Relaxed crystal structures

Cu16SiB15PSe31 (P1), relaxed in r2SCANh:
{"group": "P1", "cell": {"a": 9.677, "b": 10.614, "c": 10.597, "alpha": 90, "beta": 89.88, "gamma": 89.99}, "sites": [["P", "1a", -0.0015, 0.1518, -0.0013], ["Cu", "1a", 0.1101, 0.0069, 0.1095], ["Cu", "1a", 0.8853, 0.0094, 0.8848], ["Cu", "1a", 0.1289, 0.5041, 0.1217], ["Cu", "1a", 0.8751, 0.5009, 0.874], ["Cu", "1a", 0.1279, -0.003, 0.6296], ["Cu", "1a", 0.8704, -0.0016, 0.3688], ["Cu", "1a", 0.1196, 0.5029, 0.629], ["Cu", "1a", 0.8711, 0.5028, 0.3782], ["Cu", "1a", 0.378, 0.2539, 0.1217], ["Cu", "1a", 0.6181, 0.2502, 0.8745], ["Cu", "1a", 0.3741, 0.7508, 0.1238], ["Cu", "1a", 0.6244, 0.7507, 0.8745], ["Cu", "1a", 0.3785, 0.2457, 0.6298], ["Cu", "1a", 0.6257, 0.2495, 0.3723], ["Cu", "1a", 0.3737, 0.751, 0.6255], ["Cu", "1a", 0.6319, 0.7511, 0.3745], ["B", "1a", 0.1152, 0.2451, 0.8821], ["B", "1a", 0.8746, 0.2451, 0.1085], ["B", "1a", 0.1243, 0.7512, 0.8747], ["B", "1a", 0.8751, 0.7511, 0.1232], ["Si", "1a", 0.1248, 0.2509, 0.3727], ["B", "1a", 0.8668, 0.2507, 0.6328], ["B", "1a", 0.1248, 0.7515, 0.3739], ["B", "1a", 0.8752, 0.7515, 0.6262], ["B", "1a", 0.3728, -0.0007, 0.8745], ["B", "1a", 0.6264, -0.0012, 0.1233], ["B", "1a", 0.3733, 0.5013, 0.8757], ["B", "1a", 0.6248, 0.5012, 0.1219], ["B", "1a", 0.3813, -0.0057, 0.3746], ["B", "1a", 0.6245, 0.0004, 0.6261], ["B", "1a", 0.382, 0.5075, 0.3747], ["B", "1a", 0.6252, 0.5019, 0.6256], ["Se", "1a", -0.0003, 0.6497, -0.0012], ["Se", "1a", -0.0125, 0.1406, 0.5102], ["Se", "1a", -0.0005, 0.6509, 0.4997], ["Se", "1a", -0.013, 0.3601, 0.2381], ["Se", "1a", -0.0016, 0.3499, 0.7503], ["Se", "1a", 0.0016, 0.8522, 0.2472], ["Se", "1a", -0.0025, 0.8523, 0.7524], ["Se", "1a", 0.2488, 0.3755, 0.9746], ["Se", "1a", 0.7456, 0.3761, 0.0185], ["Se", "1a", 0.249, 0.8747, 0.9759], ["Se", "1a", 0.7507, 0.875, 0.0216], ["Se", "1a", 0.2624, 0.3858, 0.4852], ["Se", "1a", 0.7472, 0.3741, 0.5255], ["Se", "1a", 0.2499, 0.8754, 0.4756], ["Se", "1a", 0.751, 0.8764, 0.5253], ["Se", "1a", 0.26, 0.1123, 0.2629], ["Se", "1a", 0.7464, 0.1231, 0.7313], ["Se", "1a", 0.2507, 0.6263, 0.2743], ["Se", "1a", 0.7503, 0.626, 0.726], ["Se", "1a", 0.2482, 0.1255, 0.7766], ["Se", "1a", 0.7491, 0.1267, 0.2206], ["Se", "1a", 0.249, 0.6264, 0.7742], ["Se", "1a", 0.7507, 0.6254, 0.2233], ["Se", "1a", 0.4987, 0.0987, -0.0003], ["Se", "1a", 0.4988, 0.6026, -0.0007], ["Se", "1a", 0.5014, 0.0998, 0.4986], ["Se", "1a", 0.5043, 0.6064, 0.5003], ["Se", "1a", 0.5014, 0.4018, 0.2502], ["Se", "1a", 0.4987, 0.4021, 0.7496], ["Se", "1a", 0.5042, 0.895, 0.249], ["Se", "1a", 0.4989, 0.899, 0.7497]]}

Cu15B16Se31(OH) (P1), relaxed in r2SCANh:
{"group": "P1", "cell": {"a": 9.597, "b": 10.558, "c": 10.593, "alpha": 89.81, "beta": 90.33, "gamma": 90.32}, "sites": [["O", "1a", 0.0401, 0.1611, -0.0472], ["H", "1a", 0.0942, 0.103, 0.0041], ["Cu", "1a", 0.8801, 0.0008, 0.8709], ["Cu", "1a", 0.1276, 0.4993, 0.1185], ["Cu", "1a", 0.877, 0.4934, 0.8791], ["Cu", "1a", 0.1278, -0.0031, 0.6218], ["Cu", "1a", 0.8866, -0.0118, 0.3786], ["Cu", "1a", 0.1241, 0.4975, 0.6283], ["Cu", "1a", 0.8746, 0.5035, 0.3734], ["Cu", "1a", 0.3673, 0.2465, 0.1285], ["Cu", "1a", 0.6267, 0.2494, 0.8774], ["Cu", "1a", 0.3646, 0.7546, 0.1196], ["Cu", "1a", 0.6319, 0.7513, 0.8777], ["Cu", "1a", 0.3838, 0.2523, 0.6205], ["Cu", "1a", 0.6308, 0.2497, 0.368], ["Cu", "1a", 0.3759, 0.7486, 0.6256], ["Cu", "1a", 0.6236, 0.7524, 0.3749], ["B", "1a", 0.1228, 0.2309, 0.8687], ["B", "1a", 0.832, 0.2736, 0.174], ["B", "1a", 0.1269, 0.751, 0.8757], ["B", "1a", 0.8793, 0.7523, 0.1275], ["B", "1a", 0.1259, 0.2476, 0.3783], ["B", "1a", 0.8752, 0.2504, 0.6247], ["B", "1a", 0.1241, 0.7494, 0.3736], ["B", "1a", 0.8764, 0.7481, 0.6259], ["B", "1a", 0.3741, -0.0032, 0.8716], ["B", "1a", 0.619, -0.0014, 0.1221], ["B", "1a", 0.3742, 0.4992, 0.8761], ["B", "1a", 0.6176, 0.5064, 0.1269], ["B", "1a", 0.3711, 0.002, 0.3714], ["B", "1a", 0.6265, -0.0009, 0.6257], ["B", "1a", 0.3736, 0.4994, 0.3761], ["B", "1a", 0.6262, 0.5005, 0.6253], ["Se", "1a", -0.0015, 0.6494, -0.0005], ["Se", "1a", -0.0009, 0.1484, 0.5015], ["Se", "1a", 0.0015, 0.6481, 0.5012], ["Se", "1a", 0.0008, 0.3513, 0.2499], ["Se", "1a", -0.0005, 0.3457, 0.7523], ["Se", "1a", 0.012, 0.8527, 0.2439], ["Se", "1a", 0.0026, 0.8499, 0.7484], ["Se", "1a", 0.2493, 0.3701, 0.9726], ["Se", "1a", 0.7437, 0.3745, 0.0351], ["Se", "1a", 0.2377, 0.8852, 0.9761], ["Se", "1a", 0.7578, 0.8819, 0.0244], ["Se", "1a", 0.2495, 0.375, 0.4783], ["Se", "1a", 0.7506, 0.3755, 0.5233], ["Se", "1a", 0.2526, 0.8731, 0.4748], ["Se", "1a", 0.7507, 0.8732, 0.5257], ["Se", "1a", 0.2368, 0.1204, 0.2714], ["Se", "1a", 0.7516, 0.1264, 0.7275], ["Se", "1a", 0.249, 0.6232, 0.2737], ["Se", "1a", 0.7529, 0.6226, 0.7281], ["Se", "1a", 0.2603, 0.1231, 0.7637], ["Se", "1a", 0.755, 0.1135, 0.2312], ["Se", "1a", 0.2502, 0.6247, 0.7753], ["Se", "1a", 0.7483, 0.6289, 0.2264], ["Se", "1a", 0.4972, 0.1014, -0.0003], ["Se", "1a", 0.4969, 0.6058, -0.0001], ["Se", "1a", 0.5035, 0.1011, 0.496], ["Se", "1a", 0.5004, 0.601, 0.5004], ["Se", "1a", 0.4962, 0.3996, 0.25], ["Se", "1a", 0.5032, 0.3998, 0.752], ["Se", "1a", 0.4962, 0.8981, 0.2476], ["Se", "1a", 0.503, 0.8965, 0.7506]]}

Cu15ZnB16PSe31 (P1), relaxed in r2SCANh:
{"group": "P1", "cell": {"a": 9.629, "b": 10.59, "c": 10.575, "alpha": 89.99, "beta": 89.89, "gamma": 89.98}, "sites": [["P", "1a", 0.9991, 0.1491, 0.0003], ["Zn", "1a", 0.1259, 0.4975, 0.1251], ["Cu", "1a", 0.8842, 0.0088, 0.8844], ["Cu", "1a", 0.1153, 0.0096, 0.1154], ["Cu", "1a", 0.8733, 0.4981, 0.8725], ["Cu", "1a", 0.1245, 0.0001, 0.6267], ["Cu", "1a", 0.8749, 0.0013, 0.3735], ["Cu", "1a", 0.1244, 0.4986, 0.6257], ["Cu", "1a", 0.8749, 0.5, 0.377], ["Cu", "1a", 0.3753, 0.2477, 0.1256], ["Cu", "1a", 0.6256, 0.249, 0.8744], ["Cu", "1a", 0.3765, 0.7518, 0.1241], ["Cu", "1a", 0.6252, 0.7509, 0.8745], ["Cu", "1a", 0.3744, 0.2484, 0.6282], ["Cu", "1a", 0.6259, 0.2478, 0.3735], ["Cu", "1a", 0.3752, 0.7508, 0.6242], ["Cu", "1a", 0.6251, 0.7506, 0.3759], ["B", "1a", 0.1125, 0.2411, 0.8809], ["B", "1a", 0.8798, 0.243, 0.1143], ["B", "1a", 0.1275, 0.7513, 0.8734], ["B", "1a", 0.873, 0.7513, 0.1272], ["B", "1a", 0.1281, 0.2491, 0.3759], ["B", "1a", 0.8741, 0.2496, 0.6259], ["B", "1a", 0.1218, 0.7523, 0.3754], ["B", "1a", 0.8751, 0.7508, 0.6255], ["B", "1a", 0.3738, -0.0006, 0.8748], ["B", "1a", 0.626, -0.0005, 0.1249], ["B", "1a", 0.3768, 0.5021, 0.8755], ["B", "1a", 0.626, 0.4995, 0.1241], ["B", "1a", 0.3746, 0.0008, 0.3753], ["B", "1a", 0.6256, 0.0006, 0.625], ["B", "1a", 0.3775, 0.497, 0.3761], ["B", "1a", 0.625, 0.4994, 0.625], ["Se", "1a", 0.9969, 0.6502, 0.9976], ["Se", "1a", 0.0002, 0.1491, 0.4999], ["Se", "1a", 0.0002, 0.6493, 0.5006], ["Se", "1a", 0.9968, 0.3474, 0.2524], ["Se", "1a", -0.0004, 0.3491, 0.7499], ["Se", "1a", 0.0014, 0.8528, 0.248], ["Se", "1a", -0.002, 0.8518, 0.7522], ["Se", "1a", 0.2525, 0.372, 0.973], ["Se", "1a", 0.7503, 0.3749, 0.0233], ["Se", "1a", 0.2495, 0.8749, 0.977], ["Se", "1a", 0.7502, 0.8745, 0.0233], ["Se", "1a", 0.2515, 0.3741, 0.4772], ["Se", "1a", 0.7487, 0.3738, 0.524], ["Se", "1a", 0.249, 0.8752, 0.4761], ["Se", "1a", 0.7509, 0.8755, 0.5236], ["Se", "1a", 0.2486, 0.1229, 0.2732], ["Se", "1a", 0.7515, 0.1229, 0.7267], ["Se", "1a", 0.2533, 0.6272, 0.2763], ["Se", "1a", 0.7494, 0.6252, 0.7253], ["Se", "1a", 0.2481, 0.1246, 0.7764], ["Se", "1a", 0.7507, 0.125, 0.2233], ["Se", "1a", 0.2505, 0.625, 0.7733], ["Se", "1a", 0.75, 0.6245, 0.227], ["Se", "1a", 0.5003, 0.0998, -0.0005], ["Se", "1a", 0.501, 0.6021, 0.0004], ["Se", "1a", 0.4996, 0.101, 0.5004], ["Se", "1a", 0.5002, 0.6006, 0.4999], ["Se", "1a", 0.5007, 0.398, 0.2494], ["Se", "1a", 0.5001, 0.3992, 0.7506], ["Se", "1a", 0.5003, 0.8993, 0.2506], ["Se", "1a", 0.4999, 0.899, 0.7496]]}
